Relaxed structures from a DFT study of a vacancy of Ga next to interstitial H in Ga2O3 (C2/m)

They can include metastable forms and reference structures, such as a clean host or a free molecule. Learned potentials proposed many of the starting structures, and made any amorphous part.

A periodic cell (Ga67HO102, charge -1, net moment 1 μB), relaxed in HSE06:
170
Lattice="-3.3664 -4.563 -11.2802 -1.3865 -12.168 5.6401 -10.8923 6.084 -5.6401" pbc="T T T"
Ga -14.241 1.521 -16.867
Ga -13.583 -1.377 -15.281
O -13.121 -4.574 -13.488
O -13.141 -1.507 -13.49
O -13.033 1.516 -13.406
Ga -10.171 -3.055 -12.932
Ga -10.203 -0.003 -12.944
O -9.17 -4.563 -12.643
O -9.211 -1.516 -12.647
Ga -13.436 -3.053 -12.353
Ga -13.456 -6.107 -12.32
Ga -13.466 -0.046 -12.276
O -11.544 -6.073 -11.655
O -11.549 -3.035 -11.656
O -11.562 0.017 -11.654
O -5.391 -4.562 -11.484
O -13.593 -7.601 -10.914
O -7.484 -6.103 -10.911
O -13.604 -4.57 -10.922
O -7.483 -3.02 -10.914
O -13.603 -1.525 -10.901
Ga -11.825 -10.648 -10.234
Ga -11.728 -7.608 -10.247
Ga -5.627 -6.06 -10.167
Ga -11.718 -4.564 -10.247
Ga -5.627 -3.069 -10.169
Ga -11.708 -1.517 -10.226
Ga -11.717 1.537 -10.201
O -3.722 -5.996 -9.962
O -9.814 -7.606 -9.908
O -9.809 -4.556 -9.908
O -9.801 -1.509 -9.911
O -9.798 1.525 -9.918
Ga -8.839 -9.138 -9.628
Ga -8.826 -6.083 -9.627
Ga -8.818 -3.038 -9.621
Ga -8.803 0.007 -9.617
O -12.058 -12.172 -9.074
O -12.065 -9.123 -9.078
O -5.934 -7.612 -9.052
O -12.044 -6.078 -9.083
O -12.046 -3.036 -9.079
O -5.94 -1.517 -9.055
O -12.043 0.009 -9.069
O -12.011 3.079 -9.058
O -6.064 -4.563 -8.984
O -8.37 -12.16 -7.856
O -8.372 -9.131 -7.85
O -8.38 -6.084 -7.849
O -8.385 -3.023 -7.838
O -8.374 0.022 -7.836
Ga -5.435 -10.699 -7.296
Ga -11.587 -9.125 -7.314
Ga -5.441 -7.629 -7.294
Ga -11.582 -6.075 -7.315
Ga -5.458 -4.572 -7.281
Ga -11.586 -3.017 -7.304
Ga -5.453 -1.521 -7.293
Ga -11.589 0.06 -7.289
Ga -11.574 3.192 -7.26
O -4.472 -12.235 -7.015
O -10.609 -10.646 -7.006
O -4.463 -9.154 -6.998
O -10.609 -7.604 -7.009
O -4.46 -6.089 -7.007
O -10.608 -4.547 -7.008
O -4.464 -3.051 -7.01
O -10.616 -1.485 -7.012
O -10.621 1.594 -7.017
O -10.558 4.677 -6.953
Ga -8.674 -13.686 -6.687
Ga -8.687 -10.652 -6.687
Ga -8.684 -7.607 -6.696
Ga -8.685 -4.557 -6.694
Ga -8.7 -1.501 -6.679
Ga -8.715 1.55 -6.668
Ga -2.58 -3.004 -6.639
O -6.81 -13.676 -6.012
O -6.788 -10.655 -6.008
O -12.945 -9.143 -6.018
O -6.792 -7.612 -6.008
O -12.939 -6.092 -6.032
O -6.801 -4.559 -5.986
O -6.8 -1.517 -6.002
O -6.8 1.514 -6.005
O -8.849 -12.157 -5.274
O -8.842 -9.128 -5.28
O -8.841 -6.084 -5.299
O -8.85 -3.03 -5.274
O -2.706 -1.516 -5.267
O -8.857 0.01 -5.271
O -8.842 3.037 -5.267
O -2.715 -4.554 -5.236
Ga -6.934 -12.196 -4.609
Ga -6.946 -9.144 -4.6
Ga -13.078 -7.615 -4.616
Ga -6.961 -6.088 -4.589
Ga -6.96 -3.036 -4.586
Ga -6.957 0.007 -4.592
Ga -6.973 3.041 -4.595
O -5.109 -15.298 -4.324
O -5.028 -12.24 -4.258
O -5.031 -9.16 -4.268
O -11.175 -7.602 -4.286
O -5.039 -6.1 -4.276
O -11.178 -4.549 -4.285
O -5.037 -3.036 -4.273
O -11.181 -1.49 -4.28
O -5.033 0.003 -4.272
O -11.173 1.59 -4.257
Ga -4.071 -13.838 -4.006
Ga -4.06 -10.705 -3.99
Ga -10.192 -9.126 -3.99
Ga -4.065 -7.629 -3.966
Ga -10.191 -6.073 -4.013
Ga -4.073 -4.569 -3.958
Ga -10.203 -3.015 -3.99
Ga -4.053 -1.516 -3.962
Ga -10.211 0.054 -3.983
O -7.275 -10.666 -3.443
O -7.264 -7.621 -3.444
O -7.265 -4.56 -3.434
O -7.276 -1.513 -3.43
O -7.28 1.516 -3.424
O -9.596 -6.083 -2.303
O -3.631 -13.716 -2.214
O -3.598 -10.651 -2.213
O -9.718 -9.128 -2.223
O -3.601 -7.609 -2.194
O -3.608 -4.57 -2.193
O -9.721 -3.037 -2.226
O -3.579 -1.523 -2.198
O -3.586 1.526 -2.205
Ga -6.845 -10.652 -1.662
Ga -6.834 -7.607 -1.659
Ga -6.826 -4.564 -1.652
Ga -6.811 -1.509 -1.651
O -5.85 -12.17 -1.361
O -5.849 -9.134 -1.372
O -5.842 -6.09 -1.373
O -5.837 -3.041 -1.373
O -11.945 -4.675 -1.315
Ga -3.931 -12.172 -1.077
Ga -10.03 -7.575 -1.117
Ga -10.03 -4.589 -1.12
Ga -3.94 -9.13 -1.044
Ga -3.931 -6.083 -1.026
Ga -3.924 -3.04 -1.032
Ga -3.825 0.003 -1.042
O -2.043 -9.118 -0.368
O -8.171 -7.623 -0.368
O -2.043 -6.075 -0.356
O -8.171 -4.547 -0.371
O -2.06 -3.051 -0.364
O -10.257 -6.084 0.203
O -4.089 -10.645 0.361
O -4.099 -7.608 0.381
O -4.106 -4.575 0.378
Ga -2.192 -10.615 1.017
Ga -2.19 -4.542 1.043
Ga -2.209 -7.6 1.076
O -6.436 -9.132 1.369
O -6.48 -6.082 1.362
Ga -5.435 -10.642 1.663
Ga -5.48 -7.591 1.652
O -2.537 -12.157 2.139
O -2.504 -9.143 2.222
O -2.523 -6.075 2.21
H -2.061 -12.152 2.983
Ga -2.06 -9.267 4.016

A periodic cell (Ga67HO102, charge -2), relaxed in HSE06:
170
Lattice="-3.3664 -4.563 -11.2802 -1.3865 -12.168 5.6401 -10.8923 6.084 -5.6401" pbc="T T T"
Ga -13.598 -1.502 -15.272
Ga -13.59 1.509 -15.262
O -13.103 -4.551 -13.5
O -13.123 -1.513 -13.496
O -13.13 1.511 -13.485
Ga -10.184 -3.146 -12.913
Ga -10.184 0.008 -12.927
O -9.184 -4.639 -12.563
O -9.24 -1.552 -12.648
Ga -13.355 -6.086 -12.364
Ga -13.445 -3.034 -12.341
Ga -13.441 -0.002 -12.319
O -11.568 -3.048 -11.652
O -11.521 -6.081 -11.56
O -5.408 -4.552 -11.631
O -11.54 -0.011 -11.642
Ga -9.506 -6.076 -11.285
O -7.501 -6.079 -11.073
O -13.649 -7.604 -10.933
O -13.647 -4.559 -10.937
O -7.464 -3.043 -10.903
O -13.604 -1.521 -10.916
Ga -11.708 -10.609 -10.214
Ga -11.826 -7.585 -10.222
Ga -5.694 -6.083 -10.227
Ga -11.82 -4.576 -10.23
Ga -5.598 -3.046 -10.236
Ga -11.691 -1.549 -10.233
Ga -11.694 1.522 -10.244
O -9.79 -10.541 -9.89
O -9.87 -7.461 -9.89
O -3.709 -6.08 -9.908
O -9.868 -4.702 -9.893
O -9.78 -1.622 -9.894
O -9.779 1.476 -9.908
Ga -8.809 -8.961 -9.608
Ga -8.807 -3.205 -9.612
Ga -8.821 -0.075 -9.627
O -12.038 -12.14 -9.061
O -12.086 -9.108 -9.063
O -5.917 -7.61 -9.075
O -5.934 -4.566 -9.069
O -12.088 -3.051 -9.072
O -5.887 -1.51 -9.079
O -12.02 -0.019 -9.082
O -12.012 3.038 -9.092
O -12.025 -6.078 -9.035
Ga -10.357 -6.088 -8.211
O -8.293 -9.118 -7.851
O -8.289 -3.056 -7.856
O -8.359 -0.016 -7.853
O -8.383 -12.159 -7.842
O -8.493 -6.087 -7.758
Ga -5.436 -10.667 -7.3
Ga -11.584 -9.03 -7.293
Ga -5.46 -7.611 -7.301
Ga -5.452 -4.567 -7.305
Ga -11.592 -3.148 -7.299
Ga -5.416 -1.504 -7.306
Ga -11.583 -0.045 -7.299
Ga -11.583 3.027 -7.314
O -10.502 -7.6 -7.053
O -10.505 -4.572 -7.059
O -4.432 -12.177 -7.025
O -10.612 -10.61 -7.011
O -4.467 -9.129 -7.02
O -4.472 -6.09 -7.005
O -4.469 -3.05 -7.016
O -10.605 -1.576 -7.021
O -10.603 1.495 -7.013
O -10.593 4.541 -6.982
Ga -8.714 -13.694 -6.675
Ga -8.696 -10.628 -6.708
Ga -2.544 -3.038 -6.687
Ga -8.685 -1.546 -6.719
Ga -8.689 1.509 -6.691
Ga -8.635 -7.619 -6.63
Ga -8.639 -4.552 -6.636
O -6.801 -13.685 -6.022
O -6.794 -10.658 -6.009
O -12.932 -9.142 -6.015
O -6.772 -7.612 -5.974
O -6.767 -4.56 -5.977
O -6.779 -1.505 -6.025
O -6.786 1.53 -6.012
O -13.029 -6.08 -5.873
O -8.86 -12.181 -5.277
O -2.705 -4.584 -5.273
O -8.818 -3.021 -5.263
O -2.738 -1.589 -5.303
O -8.841 0.009 -5.287
O -8.846 3.041 -5.255
O -8.828 -9.145 -5.249
O -8.799 -6.073 -5.167
Ga -6.969 -12.167 -4.611
Ga -6.95 -9.125 -4.571
Ga -13.103 -7.556 -4.629
Ga -6.929 -3.043 -4.606
Ga -6.936 0.038 -4.637
Ga -6.967 3.064 -4.56
Ga -6.958 -6.067 -4.519
O -5.071 -15.222 -4.272
O -5.059 -12.165 -4.285
O -5.042 -9.114 -4.275
O -11.178 -7.636 -4.268
O -5.039 -6.078 -4.26
O -11.179 -4.555 -4.27
O -5.04 -3.033 -4.257
O -11.165 -1.518 -4.284
O -5.039 0.03 -4.264
O -11.188 1.521 -4.276
Ga -4.094 -13.696 -3.995
Ga -4.079 -10.646 -3.983
Ga -10.201 -9.155 -3.975
Ga -4.048 -7.598 -3.97
Ga -10.228 -6.096 -4
Ga -4.05 -4.556 -3.985
Ga -10.191 -3.046 -3.99
Ga -4.049 -1.501 -4.016
Ga -10.189 0.007 -3.994
O -7.295 -1.493 -3.5
O -7.274 -10.65 -3.425
O -7.272 -7.607 -3.402
O -7.248 -4.512 -3.394
O -7.259 1.515 -3.422
H -6.839 -1.477 -2.649
O -3.491 -1.514 -2.29
O -3.623 -13.708 -2.234
O -3.629 -10.619 -2.217
O -9.742 -9.138 -2.195
O -3.631 -7.582 -2.19
O -9.767 -6.094 -2.207
O -3.588 -4.561 -2.214
O -9.729 -3.051 -2.216
O -3.615 1.542 -2.215
Ga -6.796 -10.641 -1.651
Ga -6.831 -7.554 -1.627
Ga -6.821 -4.422 -1.61
O -5.805 -12.159 -1.363
O -5.86 -9.091 -1.36
O -5.871 -6.012 -1.357
O -11.985 -4.564 -1.35
O -5.809 -2.942 -1.275
Ga -3.817 -12.169 -1.081
Ga -10.078 -4.571 -1.06
Ga -3.883 -3.009 -1.107
Ga -3.888 -0.016 -1.115
Ga -3.942 -9.117 -1.027
Ga -10.069 -7.604 -1.038
Ga -3.959 -6.058 -1.021
O -2.046 -9.111 -0.374
O -2.043 -6.086 -0.37
O -8.208 -4.548 -0.36
O -2.03 -3.056 -0.372
O -8.188 -7.582 -0.347
O -4.135 -10.561 0.369
O -4.109 -7.568 0.374
O -10.247 -6.086 0.379
O -4.094 -4.551 0.381
Ga -2.214 -10.702 1.017
Ga -2.198 -7.623 1.035
Ga -2.217 -4.568 1.041
O -6.445 -9.063 1.377
Ga -5.455 -10.592 1.649
Ga -5.461 -7.524 1.661
O -2.52 -9.138 2.192
O -2.516 -6.099 2.202
O -2.556 -12.171 2.273
Ga -2.07 -12.182 4.015
Ga -2.073 -9.128 3.967

A periodic cell (Ga67HO102, charge -1, net moment 1 μB), relaxed in DD-r2SCAN (26.5% exact exchange):
170
Lattice="-3.3153 -4.5262 -11.2031 -1.3831 -12.0698 5.6015 -10.7797 6.0349 -5.6015" pbc="T T T"
Ga -14.077 1.508 -16.751
Ga -13.421 -1.364 -15.175
O -12.966 -4.539 -13.397
O -12.983 -1.497 -13.397
O -12.881 1.503 -13.329
Ga -10.086 -0.005 -12.855
Ga -10.055 -3.032 -12.844
O -9.056 -4.528 -12.56
O -9.098 -1.505 -12.562
Ga -13.286 -3.03 -12.267
Ga -13.304 -6.058 -12.236
Ga -13.315 -0.047 -12.196
O -11.41 -6.025 -11.572
O -11.415 -3.012 -11.573
O -11.431 0.017 -11.573
O -5.315 -4.527 -11.414
O -13.457 -4.535 -10.851
O -13.446 -7.541 -10.844
O -7.395 -6.053 -10.843
O -7.394 -2.997 -10.845
O -13.458 -1.516 -10.832
Ga -11.698 -10.563 -10.161
Ga -11.598 -7.547 -10.177
Ga -11.59 -4.528 -10.177
Ga -11.581 -1.506 -10.159
Ga -5.557 -6.014 -10.103
Ga -5.556 -3.042 -10.105
Ga -11.589 1.522 -10.135
O -3.669 -5.948 -9.892
O -9.703 -7.544 -9.838
O -9.699 -4.52 -9.838
O -9.692 -1.498 -9.842
O -9.689 1.511 -9.849
Ga -8.734 -9.064 -9.563
Ga -8.718 -6.034 -9.561
Ga -8.71 -3.014 -9.556
Ga -8.696 0.006 -9.552
O -11.932 -12.076 -9.009
O -11.939 -9.048 -9.013
O -5.87 -7.551 -8.992
O -11.92 -6.029 -9.019
O -11.923 -3.013 -9.017
O -5.876 -1.505 -8.995
O -11.922 0.008 -9.009
O -11.893 3.05 -8.999
O -5.997 -4.527 -8.931
O -8.269 -12.063 -7.804
O -8.271 -9.058 -7.798
O -8.279 -6.035 -7.795
O -8.284 -2.999 -7.786
O -8.273 0.021 -7.783
Ga -11.467 -9.051 -7.262
Ga -11.464 -6.025 -7.263
Ga -11.468 -2.992 -7.255
Ga -5.374 -10.615 -7.248
Ga -5.381 -7.569 -7.246
Ga -5.398 -4.536 -7.238
Ga -5.393 -1.509 -7.245
Ga -11.472 0.06 -7.242
Ga -11.458 3.166 -7.215
O -4.415 -12.139 -6.971
O -10.493 -10.561 -6.96
O -4.406 -9.082 -6.954
O -10.493 -7.542 -6.961
O -4.403 -6.041 -6.965
O -10.494 -4.51 -6.961
O -4.406 -3.028 -6.968
O -10.501 -1.472 -6.967
O -10.506 1.582 -6.973
O -10.445 4.637 -6.906
Ga -8.578 -13.577 -6.642
Ga -8.59 -10.567 -6.641
Ga -8.588 -7.547 -6.649
Ga -8.589 -4.52 -6.647
Ga -2.541 -2.981 -6.598
Ga -8.604 -1.489 -6.634
Ga -8.618 1.537 -6.623
O -6.732 -13.568 -5.967
O -6.71 -10.57 -5.964
O -12.81 -9.071 -5.975
O -6.714 -7.551 -5.965
O -12.802 -6.043 -5.983
O -6.722 -1.506 -5.959
O -6.722 1.501 -5.961
O -6.723 -4.524 -5.946
O -8.751 -6.036 -5.263
O -8.757 -12.06 -5.243
O -8.751 -9.055 -5.247
O -2.683 -4.519 -5.213
O -8.759 -3.007 -5.242
O -2.673 -1.504 -5.236
O -8.766 0.009 -5.239
O -8.751 3.013 -5.235
Ga -6.86 -12.098 -4.578
Ga -6.873 -9.071 -4.57
Ga -12.949 -7.554 -4.583
Ga -6.888 -6.04 -4.559
Ga -6.886 -3.013 -4.557
Ga -6.884 0.006 -4.562
Ga -6.899 3.016 -4.564
O -5.052 -15.176 -4.292
O -11.064 -7.542 -4.252
O -11.066 -4.514 -4.251
O -4.972 -12.144 -4.226
O -4.977 -9.089 -4.237
O -4.985 -6.053 -4.247
O -4.983 -3.014 -4.245
O -11.069 -1.478 -4.248
O -4.98 0.002 -4.243
O -11.061 1.578 -4.226
Ga -4.017 -13.729 -3.976
Ga -4.008 -10.622 -3.962
Ga -10.082 -9.054 -3.962
Ga -10.085 -6.026 -3.981
Ga -10.094 -2.991 -3.962
Ga -10.102 0.054 -3.955
Ga -4.014 -7.57 -3.94
Ga -4.021 -4.535 -3.935
Ga -4.003 -1.505 -3.937
O -7.207 -10.581 -3.42
O -7.196 -7.561 -3.42
O -7.197 -4.525 -3.412
O -7.207 -1.503 -3.407
O -7.212 1.502 -3.4
O -9.496 -6.036 -2.281
O -3.581 -13.603 -2.198
O -3.551 -10.565 -2.197
O -9.613 -9.055 -2.208
O -3.554 -7.549 -2.181
O -3.561 -4.535 -2.183
O -9.617 -3.014 -2.211
O -3.535 -1.514 -2.186
O -3.54 1.514 -2.193
Ga -6.782 -10.567 -1.651
Ga -6.772 -7.547 -1.648
Ga -6.764 -4.529 -1.643
Ga -6.746 -1.498 -1.641
O -5.789 -12.073 -1.356
O -5.788 -9.061 -1.366
O -5.782 -6.042 -1.367
O -5.777 -3.019 -1.367
O -11.828 -4.638 -1.306
Ga -3.889 -12.073 -1.067
Ga -9.931 -7.518 -1.104
Ga -9.931 -4.551 -1.107
Ga -3.898 -9.057 -1.037
Ga -3.89 -6.035 -1.021
Ga -3.883 -3.018 -1.027
Ga -3.783 0.001 -1.039
O -2.02 -9.045 -0.362
O -8.09 -7.563 -0.361
O -2.02 -6.027 -0.351
O -8.09 -4.511 -0.364
O -2.037 -3.027 -0.359
O -10.161 -6.036 0.208
O -4.052 -10.56 0.354
O -4.063 -7.547 0.374
O -4.07 -4.54 0.37
Ga -2.174 -10.532 1.013
Ga -2.172 -4.507 1.035
Ga -2.19 -7.54 1.066
O -6.379 -9.059 1.36
O -6.424 -6.034 1.355
Ga -5.381 -10.558 1.65
Ga -5.426 -7.53 1.64
O -2.527 -12.061 2.129
O -2.493 -9.069 2.206
O -2.509 -6.027 2.194
H -2.074 -12.057 2.979
Ga -2.053 -9.195 3.985

A periodic cell (Ga67HO102, charge -2), relaxed in DD-r2SCAN (26.5% exact exchange):
170
Lattice="-3.3153 -4.5262 -11.2031 -1.3831 -12.0698 5.6015 -10.7797 6.0349 -5.6015" pbc="T T T"
Ga -13.432 1.496 -15.162
O -12.95 -4.513 -13.412
O -12.969 -1.501 -13.409
O -12.976 1.498 -13.398
Ga -10.072 -3.12 -12.83
Ga -10.07 0.009 -12.843
O -9.131 -1.539 -12.567
O -9.076 -4.6 -12.479
Ga -13.206 -6.037 -12.284
Ga -13.296 -3.011 -12.261
Ga -13.291 -0.003 -12.239
O -5.336 -4.515 -11.552
O -11.437 -3.025 -11.571
O -11.409 -0.013 -11.562
O -11.388 -6.032 -11.489
Ga -9.398 -6.027 -11.213
O -7.415 -6.03 -10.993
O -13.504 -7.542 -10.868
O -13.503 -4.523 -10.872
O -7.379 -3.019 -10.835
O -13.459 -1.51 -10.849
Ga -11.7 -7.527 -10.158
Ga -5.627 -6.035 -10.157
Ga -11.694 -4.537 -10.165
Ga -5.528 -3.021 -10.169
Ga -11.565 -1.537 -10.167
Ga -11.569 1.508 -10.177
Ga -11.582 -10.524 -10.149
O -9.682 -10.453 -9.823
O -9.762 -7.398 -9.822
O -3.662 -6.031 -9.842
O -9.76 -4.667 -9.824
O -9.672 -1.613 -9.826
O -9.672 1.461 -9.841
Ga -8.717 -0.078 -9.562
Ga -8.704 -8.885 -9.543
Ga -8.701 -3.184 -9.546
O -11.916 -12.042 -9.003
O -11.965 -9.035 -9.005
O -5.851 -7.551 -9.015
O -11.904 -6.029 -8.983
O -5.868 -4.527 -9.009
O -11.967 -3.026 -9.013
O -5.824 -1.498 -9.018
O -11.9 -0.021 -9.022
O -11.892 3.011 -9.033
Ga -10.238 -6.039 -8.172
O -8.285 -12.061 -7.791
O -8.194 -9.045 -7.798
O -8.188 -3.032 -7.803
O -8.259 -0.017 -7.801
O -8.384 -6.038 -7.714
Ga -5.378 -10.581 -7.253
Ga -5.401 -7.55 -7.253
Ga -5.393 -4.531 -7.258
Ga -11.477 -3.129 -7.252
Ga -5.357 -1.492 -7.257
Ga -11.467 -0.048 -7.252
Ga -11.467 3.001 -7.267
Ga -11.47 -8.952 -7.247
O -4.376 -12.08 -6.984
O -10.5 -10.521 -6.969
O -4.412 -9.056 -6.977
O -10.389 -7.536 -7.015
O -4.416 -6.042 -6.962
O -10.39 -4.538 -7.021
O -4.413 -3.027 -6.971
O -10.493 -1.567 -6.978
O -10.489 1.48 -6.97
O -10.481 4.503 -6.941
Ga -8.603 -10.542 -6.662
Ga -8.591 -1.534 -6.672
Ga -8.62 -13.583 -6.632
Ga -8.54 -7.556 -6.588
Ga -8.542 -4.518 -6.594
Ga -2.508 -3.015 -6.644
Ga -8.594 1.496 -6.648
O -6.725 -13.574 -5.98
O -6.718 -10.572 -5.966
O -12.799 -9.069 -5.973
O -6.702 -1.493 -5.978
O -6.709 1.518 -5.97
O -6.695 -7.549 -5.931
O -6.689 -4.525 -5.934
O -12.887 -6.033 -5.84
O -2.705 -1.574 -5.271
O -8.751 0.006 -5.257
O -8.771 -12.082 -5.247
O -8.739 -9.071 -5.22
O -2.674 -4.548 -5.245
O -8.728 -2.998 -5.234
O -8.757 3.015 -5.227
O -8.711 -6.026 -5.144
Ga -6.898 -12.069 -4.581
Ga -12.972 -7.497 -4.604
Ga -6.858 -3.019 -4.575
Ga -6.865 0.036 -4.604
Ga -6.878 -9.052 -4.543
Ga -6.884 -6.02 -4.495
Ga -6.895 3.038 -4.535
O -5.006 -12.067 -4.257
O -11.056 -1.507 -4.256
O -5.017 -15.098 -4.245
O -4.989 -9.041 -4.246
O -11.068 -7.579 -4.239
O -4.985 -6.029 -4.231
O -11.069 -4.518 -4.242
O -4.987 -3.008 -4.226
O -4.986 0.03 -4.233
O -11.077 1.508 -4.249
Ga -4.043 -13.586 -3.972
Ga -4.028 -10.561 -3.96
Ga -10.093 -9.085 -3.951
Ga -10.124 -6.048 -3.98
Ga -4 -4.518 -3.96
Ga -10.083 -3.022 -3.967
Ga -4 -1.487 -3.987
Ga -10.083 0.006 -3.971
Ga -10.125 3.036 -3.968
Ga -3.998 -7.538 -3.946
O -7.233 -1.482 -3.474
O -7.208 -10.565 -3.403
O -7.206 -7.546 -3.382
O -7.183 -4.479 -3.375
O -7.194 1.503 -3.402
H -6.803 -1.466 -2.616
O -3.451 -1.502 -2.271
O -3.58 -13.599 -2.222
O -3.585 -10.531 -2.207
O -9.639 -9.065 -2.184
O -3.585 -7.521 -2.178
O -9.664 -6.046 -2.199
O -3.544 -4.524 -2.201
O -9.627 -3.029 -2.206
O -3.571 1.53 -2.202
Ga -6.734 -10.555 -1.641
Ga -6.769 -7.492 -1.62
Ga -6.761 -4.386 -1.605
O -5.745 -12.061 -1.358
O -5.801 -9.017 -1.356
O -5.812 -5.962 -1.354
O -11.87 -4.53 -1.349
O -5.753 -2.92 -1.269
Ga -3.776 -12.071 -1.079
Ga -9.981 -4.536 -1.058
Ga -3.844 -2.988 -1.099
Ga -3.849 -0.013 -1.106
Ga -3.902 -9.043 -1.024
Ga -9.972 -7.543 -1.036
Ga -3.918 -6.01 -1.017
O -2.025 -9.038 -0.371
O -2.022 -6.038 -0.366
O -8.129 -4.512 -0.357
O -2.009 -3.032 -0.368
O -8.108 -7.521 -0.345
O -4.098 -10.48 0.358
O -4.074 -7.508 0.365
O -10.154 -6.038 0.368
O -4.059 -4.513 0.372
Ga -2.196 -10.615 1.003
Ga -2.182 -7.562 1.025
Ga -2.199 -4.532 1.031
O -6.388 -8.99 1.367
Ga -5.4 -10.507 1.636
Ga -5.408 -7.461 1.647
O -2.51 -9.065 2.175
O -2.505 -6.051 2.185
O -2.544 -12.074 2.25
Ga -2.067 -9.055 3.937
Ga -2.065 -12.086 3.982

A periodic cell (Ga67HO102, charge -1, net moment 1 μB), relaxed in r2SCAN:
170
Lattice="-3.3555 -4.5596 -11.2827 -1.3864 -12.1589 5.6413 -10.8701 6.0794 -5.6413" pbc="T T T"
Ga -14.206 1.519 -16.868
Ga -13.544 -1.375 -15.282
O -13.074 -4.57 -13.491
O -13.091 -1.507 -13.495
O -12.998 1.514 -13.424
Ga -10.181 -0.004 -12.951
Ga -10.15 -3.054 -12.938
O -9.143 -4.561 -12.652
O -9.185 -1.516 -12.655
Ga -13.405 -3.049 -12.355
Ga -13.424 -6.101 -12.325
Ga -13.433 -0.037 -12.296
O -11.514 -6.07 -11.652
O -11.518 -3.034 -11.653
O -11.532 0.019 -11.655
O -5.366 -4.56 -11.49
O -13.565 -7.599 -10.924
O -7.466 -6.096 -10.922
O -13.576 -4.568 -10.931
O -7.466 -3.021 -10.924
O -13.576 -1.525 -10.915
Ga -11.799 -10.641 -10.234
Ga -11.7 -7.603 -10.249
Ga -5.613 -6.058 -10.17
Ga -11.693 -4.561 -10.248
Ga -5.612 -3.065 -10.172
Ga -11.686 -1.517 -10.231
Ga -11.693 1.534 -10.207
O -9.791 -7.6 -9.906
O -3.706 -5.985 -9.948
O -9.788 -4.554 -9.906
O -9.781 -1.509 -9.912
O -9.777 1.522 -9.918
Ga -8.813 -9.132 -9.629
Ga -8.799 -6.079 -9.627
Ga -8.792 -3.037 -9.622
Ga -8.777 0.006 -9.619
O -12.046 -12.166 -9.077
O -12.053 -9.115 -9.08
O -5.936 -7.608 -9.056
O -12.034 -6.075 -9.084
O -12.037 -3.035 -9.081
O -5.941 -1.515 -9.058
O -12.034 0.007 -9.074
O -12.003 3.074 -9.062
O -6.064 -4.56 -8.991
O -8.332 -12.153 -7.859
O -8.334 -9.125 -7.853
O -8.345 -6.081 -7.85
O -8.35 -3.021 -7.841
O -8.339 0.02 -7.839
Ga -5.425 -10.693 -7.301
Ga -11.566 -9.12 -7.319
Ga -5.433 -7.625 -7.299
Ga -11.563 -6.071 -7.318
Ga -5.448 -4.569 -7.289
Ga -11.567 -3.015 -7.309
Ga -5.445 -1.519 -7.298
Ga -11.569 0.059 -7.296
Ga -11.554 3.189 -7.267
O -4.458 -12.228 -7.022
O -10.581 -10.64 -7.014
O -4.45 -9.149 -7.005
O -10.584 -7.599 -7.014
O -4.45 -6.086 -7.014
O -10.584 -4.544 -7.013
O -4.453 -3.048 -7.016
O -10.592 -1.485 -7.019
O -10.596 1.593 -7.025
O -10.537 4.676 -6.96
Ga -8.653 -13.677 -6.69
Ga -8.664 -10.645 -6.69
Ga -8.664 -7.603 -6.698
Ga -8.665 -4.554 -6.696
Ga -2.568 -3.013 -6.657
Ga -8.681 -1.501 -6.682
Ga -8.694 1.547 -6.672
O -6.789 -13.672 -6.005
O -6.769 -10.649 -6.004
O -12.914 -9.14 -6.016
O -6.774 -7.608 -6.004
O -12.907 -6.088 -6.023
O -6.783 -4.557 -5.984
O -6.783 -1.516 -5.998
O -6.782 1.513 -6.001
O -8.831 -12.151 -5.282
O -8.826 -9.123 -5.287
O -8.826 -6.081 -5.304
O -8.835 -3.029 -5.282
O -2.7 -1.516 -5.277
O -8.842 0.01 -5.279
O -8.826 3.037 -5.276
O -2.711 -4.552 -5.247
Ga -6.919 -12.186 -4.609
Ga -6.931 -9.137 -4.601
Ga -13.057 -7.608 -4.614
Ga -6.947 -6.084 -4.591
Ga -6.945 -3.035 -4.588
Ga -6.943 0.006 -4.593
Ga -6.958 3.038 -4.597
O -5.092 -15.294 -4.309
O -5.016 -12.233 -4.254
O -5.02 -9.154 -4.265
O -11.157 -7.598 -4.279
O -5.03 -6.097 -4.272
O -11.158 -4.547 -4.277
O -5.028 -3.035 -4.27
O -11.16 -1.489 -4.276
O -5.024 0.001 -4.27
O -11.152 1.59 -4.255
Ga -4.053 -13.829 -4.003
Ga -4.045 -10.699 -3.987
Ga -10.167 -9.121 -3.989
Ga -4.048 -7.625 -3.968
Ga -10.167 -6.071 -4.008
Ga -4.058 -4.567 -3.96
Ga -10.177 -3.014 -3.988
Ga -4.037 -1.517 -3.964
Ga -10.186 0.054 -3.981
O -7.276 -10.658 -3.444
O -7.265 -7.616 -3.444
O -7.267 -4.558 -3.435
O -7.279 -1.513 -3.431
O -7.282 1.514 -3.425
O -9.563 -6.08 -2.299
O -3.602 -13.705 -2.215
O -3.573 -10.645 -2.212
O -9.682 -9.123 -2.224
O -3.575 -7.605 -2.197
O -3.581 -4.567 -2.196
O -9.685 -3.035 -2.227
O -3.554 -1.525 -2.201
O -3.56 1.525 -2.207
Ga -6.836 -10.644 -1.665
Ga -6.824 -7.601 -1.663
Ga -6.817 -4.561 -1.656
Ga -6.801 -1.508 -1.655
O -5.836 -12.161 -1.367
O -5.834 -9.127 -1.377
O -5.826 -6.086 -1.379
O -5.823 -3.04 -1.379
O -11.924 -4.676 -1.32
Ga -3.922 -12.165 -1.075
Ga -10.009 -7.574 -1.115
Ga -10.009 -4.584 -1.118
Ga -3.929 -9.125 -1.046
Ga -3.92 -6.08 -1.029
Ga -3.914 -3.039 -1.035
Ga -3.815 0.001 -1.045
O -2.036 -9.112 -0.362
O -8.152 -7.617 -0.362
O -2.035 -6.071 -0.351
O -8.152 -4.546 -0.364
O -2.051 -3.045 -0.357
O -10.242 -6.08 0.207
O -4.084 -10.64 0.356
O -4.093 -7.603 0.374
O -4.099 -4.571 0.37
Ga -2.19 -10.612 1.022
Ga -2.187 -4.54 1.043
Ga -2.205 -7.597 1.075
O -6.426 -9.127 1.373
O -6.47 -6.079 1.367
Ga -5.42 -10.636 1.665
Ga -5.464 -7.586 1.654
O -2.552 -12.151 2.149
O -2.517 -9.137 2.223
O -2.535 -6.072 2.21
H -2.072 -12.147 2.996
Ga -2.062 -9.263 4.013
